Relaxed structures from a DFT study of Cu on Si's site at the C core of the basal 30° Shockley partial in SiC (P63mc)

They can include metastable forms and reference structures, such as a clean host or a free molecule. Learned potentials proposed many of the starting structures, and made any amorphous part.

The defect in the dipole's cell (C448CuSi447, charge -1), relaxed in r2SCAN:
896
Lattice="19.1785 -20.1684 -0.681 18.2296 20.1684 0.7312 0 0 12.3107" pbc="T T T"
Si 11.853 0.271 0.039
Si 20.816 -2.199 0.133
C 15.394 -0.329 0.084
C 17.271 -17.958 0.196
Si 20.843 -17.335 0.206
C 20.895 -5.353 0.242
Si 19.103 -4.729 0.228
C 19.051 -2.834 0.157
C 24.431 -2.799 0.186
Si 15.487 -2.218 0.189
Si 26.208 -2.137 0.198
C 15.554 -15.435 0.288
C 20.888 -15.44 0.257
Si 19.118 -14.811 0.265
C 19.142 -12.913 0.294
C 24.503 -12.917 0.322
Si 15.587 -12.289 0.326
Si 20.928 -12.291 0.296
C 15.593 -10.404 0.325
C 20.933 -10.397 0.306
Si 17.37 -9.773 0.303
Si 22.715 -9.762 0.327
C 17.361 -7.879 0.284
C 22.706 -7.859 0.32
Si 15.581 -7.26 0.297
Si 20.918 -7.244 0.285
C 15.56 -5.375 0.269
Si 13.778 -4.754 0.306
Si 24.472 -4.695 0.279
C 13.738 -2.861 0.269
Si 10.232 -2.307 0.32
C 13.807 -12.904 0.364
C 10.257 -10.392 0.425
C 26.289 -10.397 0.39
Si 12.036 -9.773 0.374
C 12.031 -7.891 0.353
Si 10.249 -7.282 0.412
Si 26.284 -7.21 0.395
C 10.244 -5.41 0.413
C 26.28 -5.297 0.36
Si 28.072 -9.765 0.455
C 28.067 -7.852 0.479
Si 8.47 -4.775 0.482
Si 29.895 -4.698 0.545
C 8.471 -2.896 0.512
C 31.672 -5.349 0.598
C 29.939 -2.8 0.605
Si 4.986 -2.193 0.634
Si 8.614 0.277 0.566
C 3.212 -2.856 0.663
Si 31.754 -2.191 0.691
C 5.009 -0.349 0.83
C 31.879 -0.297 0.839
Si 3.326 0.308 0.791
Si 35.422 0.319 0.841
Si 30.143 0.344 0.912
C 3.424 2.205 0.895
C 8.855 2.132 0.999
C 30.203 2.243 1.027
Si 7.062 2.836 0.973
Si 33.743 2.844 0.964
C 7.109 4.73 1.032
Si 5.311 5.344 0.977
Si 7.114 7.865 1.05
Si 28.481 2.971 1.143
Si 10.698 5.301 1.128
Si 32.02 5.374 1.07
C 10.691 7.218 1.129
C 28.492 4.827 1.163
Si 26.711 5.42 1.24
C 26.709 7.296 1.23
Si 12.472 7.855 1.209
Si 28.489 7.905 1.171
C 12.466 9.756 1.218
Si 24.926 10.399 1.224
C 24.927 12.277 1.217
Si 12.473 12.924 1.249
C 24.999 2.252 1.316
C 12.499 4.687 1.261
C 23.183 4.751 1.322
Si 16.077 5.349 1.328
Si 21.405 5.371 1.342
C 16.053 7.245 1.284
C 21.385 7.262 1.309
Si 17.828 7.875 1.304
Si 23.154 7.895 1.283
C 17.818 9.763 1.292
C 23.15 9.773 1.263
Si 14.249 10.39 1.263
Si 19.596 10.396 1.291
C 14.253 12.291 1.282
C 19.602 12.287 1.298
Si 17.827 12.914 1.307
Si 23.156 12.907 1.265
C 17.85 14.801 1.339
C 23.17 14.784 1.294
Si 16.081 15.438 1.339
Si 21.408 15.429 1.332
Si 25.073 0.352 1.437
C 14.342 2.191 1.422
C 19.707 2.215 1.428
Si 12.524 2.788 1.354
Si 17.918 2.836 1.426
Si 23.224 2.864 1.372
C 17.866 4.725 1.358
C 16.129 17.332 1.402
Si 17.922 17.962 1.418
C 23.342 -0.297 1.526
Si 19.806 0.32 1.534
C 17.998 19.857 1.499
C 18.059 -0.322 1.573
Si 14.446 0.299 1.596
C 19.928 -17.958 1.729
Si 18.169 -17.329 1.745
C 16.392 -2.846 1.728
C 21.729 -2.822 1.695
Si 18.148 -2.21 1.684
Si 23.5 -2.181 1.689
C 12.656 -0.349 1.686
C 18.216 -15.438 1.798
Si 16.449 -14.806 1.827
Si 21.797 -14.816 1.804
C 21.82 -12.914 1.834
Si 18.254 -12.291 1.837
C 18.26 -10.401 1.841
Si 20.039 -9.768 1.841
C 14.693 -7.88 1.845
C 20.03 -7.871 1.826
Si 18.247 -7.253 1.817
C 18.224 -5.364 1.779
C 23.581 -5.333 1.821
Si 16.439 -4.739 1.79
Si 21.781 -4.718 1.776
C 27.206 -2.72 1.817
Si 12.819 -2.231 1.798
C 16.472 -12.912 1.856
Si 12.925 -12.275 1.913
Si 23.608 -12.292 1.857
C 12.928 -10.397 1.905
C 23.61 -10.392 1.874
Si 14.702 -9.771 1.866
Si 25.394 -9.757 1.919
C 25.387 -7.844 1.923
Si 12.911 -7.264 1.88
Si 23.597 -7.229 1.864
C 12.891 -5.378 1.861
Si 11.107 -4.753 1.934
Si 27.191 -4.653 1.905
C 11.059 -2.828 1.935
Si 9.364 -9.773 1.971
C 9.361 -7.899 1.956
Si 7.587 -7.273 2.014
Si 28.966 -7.222 2.036
C 7.595 -5.4 2.034
C 28.975 -5.316 2.053
Si 5.834 -4.744 2.094
C 5.871 -2.857 2.15
Si 7.653 -2.247 2.097
Si 29.052 -2.159 2.145
Si 32.581 -4.722 2.161
C 32.631 -2.825 2.229
Si 2.346 -2.204 2.212
C 7.815 -0.356 2.178
Si 34.432 -2.201 2.268
C 2.393 -0.312 2.309
Si 0.658 0.318 2.326
Si 6.006 0.3 2.255
Si 27.635 0.55 2.348
C 34.519 -0.306 2.369
Si 32.763 0.329 2.404
Si 4.349 2.82 2.443
C 29.274 -0.292 2.456
C 6.131 2.19 2.467
C 32.846 2.22 2.499
C 4.397 4.719 2.499
Si 9.781 2.732 2.621
Si 31.094 2.861 2.568
C 9.797 4.655 2.635
C 31.126 4.75 2.616
Si 8.008 5.331 2.579
C 8.014 7.24 2.6
C 27.62 2.368 2.706
Si 29.372 5.418 2.694
C 29.378 7.295 2.702
Si 9.796 7.857 2.66
C 9.79 9.763 2.684
Si 11.571 10.396 2.748
Si 25.853 2.917 2.825
C 25.828 4.79 2.798
Si 13.395 5.33 2.801
Si 24.055 5.396 2.844
C 13.376 7.233 2.763
C 18.722 7.253 2.85
C 24.044 7.28 2.819
Si 15.154 7.866 2.812
Si 20.494 7.883 2.845
Si 25.818 7.903 2.775
C 15.144 9.759 2.807
C 20.486 9.767 2.828
C 25.816 9.775 2.755
Si 16.926 10.393 2.829
Si 22.262 10.401 2.807
C 11.57 12.303 2.774
C 16.931 12.289 2.842
C 22.266 12.286 2.807
Si 15.153 12.915 2.831
Si 20.494 12.914 2.836
C 11.611 2.14 2.897
C 22.357 2.229 2.93
Si 15.239 2.824 2.949
C 15.193 4.714 2.868
C 20.528 4.734 2.893
Si 18.746 5.36 2.89
C 15.177 14.807 2.863
C 20.514 14.797 2.867
Si 18.749 15.435 2.887
C 18.791 17.327 2.947
C 26.054 -0.247 2.991
Si 22.445 0.335 3.046
C 17.039 2.206 2.975
Si 20.577 2.847 2.952
C 15.402 -0.334 3.127
C 20.699 -0.312 3.092
Si 17.148 0.31 3.086
C 19.049 -2.834 3.237
Si 20.813 -2.199 3.213
C 17.269 -17.956 3.275
Si 20.84 -17.336 3.28
C 20.89 -15.442 3.334
Si 19.117 -14.811 3.342
C 15.561 -5.375 3.343
C 20.894 -5.353 3.322
Si 19.103 -4.729 3.307
C 13.739 -2.866 3.324
C 24.447 -2.786 3.262
Si 15.487 -2.222 3.253
Si 26.236 -2.117 3.281
Si 11.787 0.257 3.289
C 15.554 -15.434 3.365
C 13.807 -12.904 3.442
C 19.142 -12.913 3.372
C 24.502 -12.919 3.399
Si 15.587 -12.289 3.402
Si 20.928 -12.291 3.373
C 15.593 -10.404 3.4
C 20.932 -10.398 3.384
Si 12.036 -9.774 3.45
Si 17.37 -9.773 3.38
Si 22.714 -9.763 3.406
C 12.032 -7.892 3.43
C 17.361 -7.879 3.361
C 22.705 -7.861 3.398
Si 15.581 -7.261 3.374
Si 20.917 -7.244 3.364
C 26.282 -5.297 3.436
Si 13.779 -4.756 3.378
Si 24.478 -4.689 3.357
C 10.257 -10.39 3.502
C 26.288 -10.396 3.468
Si 28.071 -9.764 3.532
Si 10.25 -7.284 3.48
Si 26.285 -7.209 3.472
C 10.245 -5.415 3.483
C 28.067 -7.851 3.557
Si 8.471 -4.785 3.572
Si 29.894 -4.699 3.628
C 8.469 -2.913 3.628
Si 10.222 -2.312 3.584
C 31.671 -5.349 3.676
C 3.218 -2.844 3.733
C 29.935 -2.802 3.695
Si 4.999 -2.212 3.705
Si 31.748 -2.187 3.776
C 5.082 -0.32 3.797
Si 3.327 0.309 3.837
Si 8.587 0.266 3.822
C 31.859 -0.293 3.935
Si 35.42 0.321 3.922
Si 30.103 0.352 4.007
C 3.428 2.203 3.962
Si 7.036 2.806 4.037
Si 33.742 2.846 4.042
C 10.215 -0.503 4.148
C 8.816 2.143 4.089
C 30.206 2.24 4.111
C 7.087 4.703 4.09
Si 5.303 5.344 4.053
Si 32.021 5.374 4.148
Si 7.113 7.867 4.128
Si 28.476 2.927 4.23
C 28.487 4.802 4.245
Si 10.702 5.3 4.202
C 10.694 7.217 4.206
Si 28.488 7.907 4.249
C 12.506 4.691 4.333
Si 26.713 5.414 4.318
C 26.71 7.293 4.308
Si 12.474 7.854 4.286
C 12.466 9.756 4.296
C 23.15 9.773 4.34
Si 14.249 10.39 4.34
Si 24.926 10.4 4.3
C 24.928 12.28 4.293
Si 12.472 12.924 4.327
Si 23.157 12.909 4.339
C 24.998 2.261 4.39
Si 12.538 2.797 4.425
Si 23.224 2.865 4.447
C 17.865 4.724 4.436
C 23.183 4.752 4.399
Si 16.076 5.348 4.406
Si 21.405 5.372 4.419
C 16.053 7.245 4.362
C 21.385 7.262 4.386
Si 17.828 7.875 4.382
Si 23.155 7.895 4.36
C 17.818 9.763 4.37
Si 19.596 10.397 4.368
C 14.253 12.291 4.36
C 19.602 12.288 4.375
Si 17.827 12.914 4.385
C 17.851 14.802 4.417
C 23.172 14.789 4.365
Si 16.081 15.438 4.417
Si 21.409 15.433 4.407
Si 25.112 0.37 4.498
C 14.36 2.192 4.494
C 19.704 2.214 4.506
Si 17.915 2.834 4.505
C 16.13 17.332 4.479
Si 17.922 17.964 4.496
C 23.362 -0.289 4.587
Si 19.796 0.319 4.613
C 17.993 19.858 4.584
C 12.847 -0.365 4.744
C 18.041 -0.32 4.653
Si 14.535 0.298 4.659
C 19.936 -17.961 4.807
Si 18.172 -17.332 4.823
C 16.381 -2.842 4.806
C 21.733 -2.819 4.77
Si 18.14 -2.209 4.762
Si 23.505 -2.174 4.762
C 18.218 -15.44 4.876
Si 16.45 -14.807 4.905
Si 21.794 -14.815 4.883
C 16.472 -12.912 4.934
C 21.819 -12.914 4.912
Si 18.254 -12.291 4.915
Si 23.609 -12.295 4.936
C 18.26 -10.402 4.919
Si 14.707 -9.777 4.944
Si 20.039 -9.769 4.919
C 14.705 -7.894 4.923
C 20.029 -7.872 4.904
Si 18.245 -7.253 4.894
Si 23.597 -7.229 4.94
C 12.926 -5.418 4.939
C 18.22 -5.364 4.857
C 23.582 -5.333 4.895
Si 16.434 -4.737 4.868
Si 21.783 -4.716 4.852
C 27.197 -2.73 4.898
Si 12.869 -2.26 4.873
Si 12.925 -12.274 4.99
C 12.929 -10.397 4.982
C 23.61 -10.394 4.952
Si 9.366 -9.771 5.05
Si 25.394 -9.757 4.997
C 9.364 -7.892 5.035
C 25.387 -7.844 5.001
Si 12.929 -7.285 4.957
Si 11.15 -4.836 5.009
Si 27.188 -4.657 4.984
C 11.165 -3.007 5.006
Si 7.586 -7.277 5.094
Si 28.965 -7.224 5.114
C 7.588 -5.407 5.114
C 28.973 -5.32 5.132
Si 5.825 -4.756 5.173
Si 32.583 -4.723 5.238
C 5.84 -2.873 5.229
Si 7.597 -2.25 5.184
Si 29.022 -2.147 5.224
C 32.635 -2.828 5.305
Si 2.356 -2.209 5.292
Si 34.433 -2.201 5.345
C 7.615 -0.356 5.28
C 2.436 -0.315 5.378
C 34.524 -0.306 5.446
Si 0.677 0.315 5.4
Si 5.928 0.303 5.365
C 29.161 -0.262 5.517
Si 32.774 0.331 5.475
C 6.106 2.19 5.542
Si 4.337 2.827 5.524
C 32.849 2.221 5.577
Si 31.099 2.863 5.642
C 4.391 4.72 5.576
Si 8.003 5.31 5.649
Si 9.798 2.741 5.688
C 9.8 4.657 5.708
C 31.128 4.752 5.693
C 8.01 7.226 5.672
Si 9.794 7.851 5.736
C 27.592 2.372 5.779
Si 29.373 5.421 5.764
C 13.376 7.231 5.842
C 29.378 7.296 5.776
C 9.788 9.759 5.761
C 25.817 9.777 5.832
Si 11.57 10.394 5.825
C 10.244 -0.514 5.885
Si 25.838 2.928 5.9
C 15.192 4.713 5.949
C 25.823 4.797 5.877
Si 13.395 5.327 5.882
Si 24.052 5.399 5.922
C 18.722 7.253 5.927
C 24.043 7.282 5.897
Si 15.154 7.865 5.89
Si 20.494 7.883 5.922
Si 25.819 7.904 5.852
C 15.144 9.758 5.885
C 20.486 9.767 5.905
Si 16.925 10.393 5.906
Si 22.262 10.4 5.883
C 11.569 12.302 5.851
C 16.931 12.289 5.919
C 22.267 12.286 5.882
Si 15.153 12.915 5.908
Si 20.495 12.914 5.912
C 15.178 14.806 5.94
C 20.516 14.799 5.943
C 25.947 -0.284 6.047
C 11.641 2.156 5.955
C 22.36 2.229 6.007
Si 15.237 2.823 6.03
Si 20.579 2.846 6.029
C 20.529 4.734 5.97
Si 18.746 5.359 5.967
Si 18.75 15.436 5.964
C 18.796 17.329 6.023
Si 22.456 0.335 6.114
Si 27.59 0.554 6.143
C 17.037 2.206 6.056
C 15.396 -0.33 6.239
C 20.707 -0.312 6.165
Si 11.866 0.266 6.195
Si 17.144 0.311 6.184
C 19.05 -2.834 6.312
C 24.431 -2.799 6.341
Si 15.488 -2.219 6.344
Si 20.816 -2.199 6.288
C 17.273 -17.958 6.354
Si 20.844 -17.339 6.362
C 15.554 -15.435 6.444
C 20.891 -15.445 6.412
Si 19.119 -14.813 6.421
C 19.143 -12.915 6.449
C 17.361 -7.88 6.44
Si 20.918 -7.244 6.441
C 15.561 -5.375 6.424
C 20.895 -5.353 6.398
Si 19.103 -4.729 6.384
Si 24.472 -4.695 6.435
C 13.74 -2.863 6.424
Si 26.208 -2.137 6.353
C 13.807 -12.904 6.52
C 24.504 -12.927 6.477
Si 15.587 -12.289 6.482
Si 20.929 -12.293 6.452
C 15.593 -10.404 6.481
C 20.933 -10.399 6.462
C 26.288 -10.399 6.544
Si 12.037 -9.774 6.529
Si 17.37 -9.773 6.459
Si 22.714 -9.763 6.483
C 12.033 -7.893 6.508
C 22.705 -7.86 6.475
Si 15.581 -7.261 6.453
C 26.28 -5.297 6.516
Si 13.779 -4.755 6.461
Si 10.246 -2.317 6.479
C 10.258 -10.393 6.579
Si 28.071 -9.766 6.61
C 28.066 -7.853 6.635
Si 10.252 -7.286 6.567
Si 26.284 -7.21 6.55
C 10.249 -5.416 6.568
Si 8.476 -4.787 6.64
Si 29.895 -4.698 6.7
C 8.486 -2.911 6.673
Si 8.665 0.246 6.732
C 31.672 -5.35 6.753
C 3.218 -2.852 6.817
C 29.939 -2.8 6.76
Si 5 -2.227 6.797
Si 31.754 -2.191 6.847
C 5.079 -0.334 6.892
Si 3.332 0.304 6.944
C 31.878 -0.297 6.995
Si 35.424 0.319 6.998
C 3.432 2.197 7.045
Si 30.143 0.344 7.068
C 8.853 2.115 7.147
Si 7.051 2.779 7.116
Si 33.744 2.844 7.121
Si 5.307 5.333 7.133
C 30.203 2.243 7.183
C 7.094 4.684 7.164
Si 32.02 5.374 7.226
Si 7.113 7.862 7.203
Si 28.481 2.971 7.298
C 28.492 4.827 7.319
Si 10.7 5.3 7.281
C 10.693 7.216 7.283
Si 28.489 7.904 7.326
C 12.501 4.686 7.415
Si 26.711 5.42 7.395
C 16.053 7.245 7.44
C 26.709 7.296 7.385
Si 12.473 7.854 7.364
Si 23.154 7.895 7.438
C 12.465 9.756 7.373
C 17.818 9.763 7.447
C 23.15 9.772 7.418
Si 14.249 10.39 7.418
Si 19.597 10.397 7.445
Si 24.927 10.397 7.379
C 14.253 12.291 7.438
C 24.928 12.275 7.371
Si 12.473 12.924 7.405
Si 23.157 12.904 7.417
C 23.171 14.78 7.444
C 24.998 2.252 7.471
Si 12.526 2.787 7.508
Si 23.224 2.864 7.527
C 17.867 4.725 7.514
C 23.183 4.751 7.477
Si 16.078 5.349 7.484
Si 21.405 5.371 7.497
C 21.384 7.262 7.464
Si 17.828 7.875 7.459
C 19.602 12.287 7.45
Si 17.827 12.914 7.462
C 17.851 14.802 7.493
Si 16.081 15.438 7.494
Si 21.409 15.427 7.488
Si 25.073 0.352 7.593
C 14.344 2.19 7.576
C 19.707 2.215 7.583
Si 17.918 2.836 7.582
C 16.13 17.333 7.556
Si 17.923 17.963 7.573
C 18.058 -0.322 7.729
C 23.342 -0.297 7.682
Si 19.805 0.32 7.689
C 18.002 19.857 7.657
C 21.728 -2.822 7.85
Si 18.148 -2.21 7.839
Si 23.5 -2.181 7.845
C 12.665 -0.351 7.841
Si 14.451 0.299 7.751
C 19.94 -17.963 7.888
Si 18.176 -17.333 7.902
C 18.224 -5.365 7.935
Si 16.439 -4.739 7.945
Si 21.781 -4.718 7.931
C 16.392 -2.846 7.884
C 18.219 -15.442 7.954
Si 16.451 -14.808 7.982
Si 21.801 -14.823 7.962
C 16.473 -12.914 8.011
C 21.822 -12.919 7.989
Si 18.255 -12.293 7.993
Si 23.609 -12.296 8.014
C 18.261 -10.403 7.997
C 23.61 -10.395 8.028
Si 14.703 -9.772 8.022
Si 20.04 -9.769 7.996
C 14.694 -7.881 8.001
C 20.03 -7.872 7.981
Si 12.912 -7.266 8.035
Si 18.247 -7.253 7.972
Si 23.597 -7.23 8.019
C 12.893 -5.38 8.017
C 23.581 -5.333 7.976
C 27.206 -2.72 7.972
Si 12.824 -2.233 7.955
Si 12.925 -12.276 8.069
C 12.928 -10.398 8.06
Si 9.365 -9.776 8.127
Si 25.394 -9.759 8.074
C 9.364 -7.903 8.112
C 25.387 -7.845 8.078
Si 11.11 -4.757 8.091
Si 27.191 -4.653 8.061
C 11.065 -2.834 8.093
Si 7.59 -7.281 8.17
Si 28.966 -7.222 8.191
C 7.6 -5.412 8.189
C 28.975 -5.316 8.208
Si 5.84 -4.765 8.246
Si 32.582 -4.722 8.316
C 5.881 -2.89 8.293
Si 7.662 -2.266 8.256
Si 29.052 -2.159 8.301
C 7.835 -0.375 8.323
C 32.631 -2.825 8.384
Si 2.349 -2.214 8.372
Si 34.432 -2.201 8.423
Si 6.031 0.261 8.444
C 2.421 -0.322 8.458
C 34.52 -0.307 8.524
Si 0.675 0.314 8.48
Si 27.635 0.55 8.504
C 29.273 -0.293 8.612
Si 32.764 0.329 8.56
C 6.136 2.161 8.628
Si 4.359 2.805 8.608
C 32.847 2.219 8.654
Si 31.095 2.861 8.723
C 4.401 4.707 8.656
Si 8.003 5.313 8.724
C 8.012 7.229 8.745
Si 9.785 2.732 8.775
C 9.797 4.653 8.783
C 31.127 4.75 8.771
Si 29.372 5.418 8.85
Si 9.794 7.853 8.812
C 9.788 9.76 8.838
C 27.62 2.369 8.861
C 13.377 7.232 8.918
C 29.378 7.295 8.858
Si 25.818 7.902 8.93
C 25.816 9.774 8.91
Si 11.57 10.394 8.903
C 11.569 12.302 8.929
C 11.615 2.139 9.049
Si 25.852 2.917 8.98
C 15.193 4.714 9.023
C 20.528 4.734 9.048
C 25.828 4.79 8.953
Si 13.395 5.33 8.956
Si 18.746 5.36 9.045
Si 24.055 5.396 8.999
C 18.721 7.253 9.005
C 24.044 7.279 8.974
Si 15.154 7.866 8.967
Si 20.494 7.882 9
C 15.144 9.759 8.963
C 20.486 9.766 8.983
Si 16.926 10.393 8.984
Si 22.262 10.399 8.961
C 16.931 12.289 8.996
C 22.266 12.284 8.961
Si 15.153 12.915 8.986
Si 20.494 12.91 8.99
C 15.177 14.807 9.017
C 20.513 14.791 9.019
Si 18.749 15.433 9.041
C 26.053 -0.247 9.146
C 17.039 2.206 9.13
C 22.357 2.229 9.085
Si 15.239 2.824 9.105
Si 20.577 2.847 9.107
C 18.792 17.325 9.099
C 20.699 -0.312 9.248
Si 17.148 0.31 9.243
Si 22.445 0.335 9.202
C 15.402 -0.334 9.285
C 17.273 -17.958 9.43
Si 20.86 -17.348 9.442
C 19.049 -2.834 9.393
C 24.447 -2.786 9.417
Si 15.488 -2.222 9.41
Si 20.813 -2.199 9.368
Si 26.236 -2.117 9.437
Si 11.795 0.256 9.44
C 15.555 -15.435 9.52
C 20.896 -15.45 9.491
Si 19.123 -14.816 9.498
C 19.144 -12.917 9.527
Si 20.929 -12.293 9.529
C 20.933 -10.398 9.538
Si 17.37 -9.773 9.536
C 17.361 -7.879 9.516
Si 15.581 -7.261 9.53
Si 20.917 -7.245 9.519
C 15.561 -5.375 9.499
C 20.895 -5.353 9.477
Si 13.779 -4.756 9.535
Si 19.103 -4.729 9.463
Si 24.478 -4.689 9.512
C 13.74 -2.865 9.482
C 13.808 -12.904 9.597
C 24.502 -12.921 9.554
Si 15.587 -12.289 9.557
C 15.593 -10.404 9.555
C 26.289 -10.399 9.621
Si 12.037 -9.774 9.605
Si 22.715 -9.764 9.561
C 12.033 -7.893 9.586
C 22.705 -7.861 9.553
Si 10.251 -7.286 9.636
Si 26.285 -7.21 9.626
C 10.246 -5.417 9.639
C 26.282 -5.297 9.591
C 10.257 -10.391 9.658
Si 28.071 -9.766 9.687
C 28.067 -7.852 9.712
Si 8.471 -4.791 9.729
Si 10.221 -2.314 9.738
C 31.672 -5.35 9.831
Si 29.894 -4.699 9.783
C 8.47 -2.923 9.785
Si 4.99 -2.261 9.843
C 3.205 -2.874 9.888
C 29.935 -2.802 9.85
Si 31.749 -2.187 9.931
C 5.067 -0.438 9.858
Si 3.369 0.281 10.017
Si 8.599 0.271 9.962
C 31.859 -0.293 10.09
Si 35.426 0.319 10.074
C 3.454 2.184 10.129
Si 30.103 0.352 10.162
C 8.831 2.146 10.24
Si 7.049 2.797 10.222
Si 33.744 2.844 10.197
C 7.094 4.709 10.237
Si 5.308 5.338 10.212
C 10.226 -0.504 10.279
C 30.206 2.24 10.266
Si 32.021 5.374 10.303
Si 7.113 7.862 10.28
Si 28.476 2.927 10.385
C 28.487 4.802 10.4
Si 10.7 5.3 10.356
C 10.692 7.217 10.36
Si 12.473 7.854 10.441
Si 28.488 7.906 10.405
C 24.929 12.276 10.449
C 24.998 2.261 10.545
C 12.505 4.691 10.487
Si 26.713 5.414 10.474
C 16.052 7.244 10.518
C 21.384 7.262 10.541
C 26.71 7.293 10.463
Si 17.827 7.874 10.537
Si 23.154 7.895 10.515
C 12.466 9.755 10.451
C 17.817 9.762 10.525
C 23.15 9.772 10.495
Si 14.249 10.39 10.495
Si 19.596 10.396 10.524
Si 24.927 10.398 10.456
C 14.253 12.291 10.515
C 19.602 12.286 10.53
Si 12.473 12.924 10.482
Si 17.828 12.913 10.54
Si 23.158 12.905 10.495
C 23.172 14.782 10.52
C 14.36 2.192 10.649
Si 12.537 2.797 10.58
Si 23.224 2.865 10.602
C 17.865 4.724 10.592
C 23.183 4.752 10.554
Si 16.076 5.348 10.562
Si 21.405 5.372 10.574
C 17.851 14.801 10.571
Si 16.082 15.437 10.572
Si 21.403 15.417 10.563
C 16.131 17.332 10.633
C 23.362 -0.289 10.742
Si 25.112 0.369 10.653
C 19.704 2.214 10.662
Si 17.915 2.834 10.66
Si 17.924 17.961 10.651
C 18.001 19.855 10.734
C 18.04 -0.32 10.809
Si 14.533 0.299 10.817
Si 19.796 0.319 10.769
C 21.733 -2.82 10.925
Si 18.141 -2.209 10.918
Si 23.505 -2.174 10.917
C 12.844 -0.363 10.904
C 19.939 -17.965 10.962
Si 18.176 -17.334 10.977
C 18.219 -15.442 11.031
Si 21.798 -14.815 11.04
Si 18.245 -7.253 11.05
C 18.22 -5.364 11.013
Si 16.434 -4.737 11.024
Si 21.783 -4.716 11.007
C 16.381 -2.842 10.963
Si 12.866 -2.258 11.03
Si 16.451 -14.808 11.06
C 16.472 -12.913 11.089
C 21.818 -12.912 11.067
Si 12.925 -12.274 11.146
Si 18.255 -12.292 11.07
Si 23.608 -12.294 11.091
C 12.929 -10.397 11.138
C 18.26 -10.402 11.074
C 23.61 -10.393 11.107
Si 14.707 -9.777 11.099
Si 20.039 -9.769 11.074
C 14.704 -7.893 11.078
C 20.029 -7.871 11.059
Si 12.928 -7.284 11.113
Si 23.597 -7.23 11.095
C 12.925 -5.417 11.095
C 23.582 -5.333 11.05
Si 27.188 -4.657 11.139
C 27.197 -2.73 11.053
Si 9.366 -9.771 11.205
Si 25.394 -9.758 11.151
C 9.364 -7.893 11.19
C 25.388 -7.844 11.156
Si 7.586 -7.278 11.25
Si 11.148 -4.833 11.165
C 11.161 -3.004 11.164
Si 28.965 -7.224 11.269
C 7.587 -5.41 11.27
C 28.973 -5.32 11.287
Si 5.824 -4.758 11.333
Si 7.572 -2.229 11.323
Si 32.583 -4.723 11.393
C 5.83 -2.882 11.386
Si 2.355 -2.218 11.448
Si 29.023 -2.147 11.38
C 7.648 -0.35 11.385
C 32.636 -2.828 11.46
Si 34.434 -2.202 11.5
C 2.434 -0.326 11.534
Cu 5.849 0.408 11.462
C 34.526 -0.307 11.598
Si 0.682 0.31 11.554
Si 32.775 0.33 11.628
C 29.161 -0.262 11.672
C 32.85 2.22 11.731
Si 4.374 2.813 11.704
C 4.392 4.727 11.735
C 6.167 2.328 11.767
Si 9.799 2.744 11.845
Si 31.099 2.863 11.797
C 31.128 4.751 11.848
Si 8.004 5.319 11.805
C 8.011 7.233 11.825
C 27.591 2.372 11.935
C 9.801 4.661 11.863
Si 29.374 5.42 11.919
C 29.378 7.296 11.932
Si 9.794 7.853 11.891
C 9.789 9.76 11.916
C 10.224 -0.506 12.035
C 25.823 4.797 12.032
Si 13.393 5.327 12.038
C 13.375 7.231 11.997
Si 15.153 7.865 12.045
Si 25.818 7.903 12.008
C 15.144 9.758 12.04
C 25.817 9.776 11.988
Si 11.57 10.395 11.981
Si 22.262 10.4 12.04
C 11.57 12.302 12.007
C 22.267 12.285 12.039
C 11.641 2.16 12.111
Si 25.838 2.928 12.055
C 15.191 4.713 12.104
C 20.529 4.734 12.125
Si 18.746 5.359 12.122
Si 24.052 5.399 12.077
C 18.722 7.253 12.083
C 24.043 7.282 12.052
Si 20.494 7.883 12.078
C 20.486 9.767 12.061
Si 16.925 10.393 12.062
C 16.931 12.288 12.074
Si 15.153 12.915 12.064
Si 20.494 12.91 12.07
C 15.178 14.806 12.095
C 20.514 14.79 12.101
Si 18.75 15.433 12.12
C 25.947 -0.285 12.202
C 17.036 2.206 12.212
C 22.36 2.229 12.162
Si 15.235 2.823 12.186
Si 20.579 2.846 12.185
C 18.793 17.325 12.179
C 20.707 -0.312 12.32
Si 17.143 0.311 12.34
Si 22.457 0.335 12.269
Si 27.59 0.554 12.298
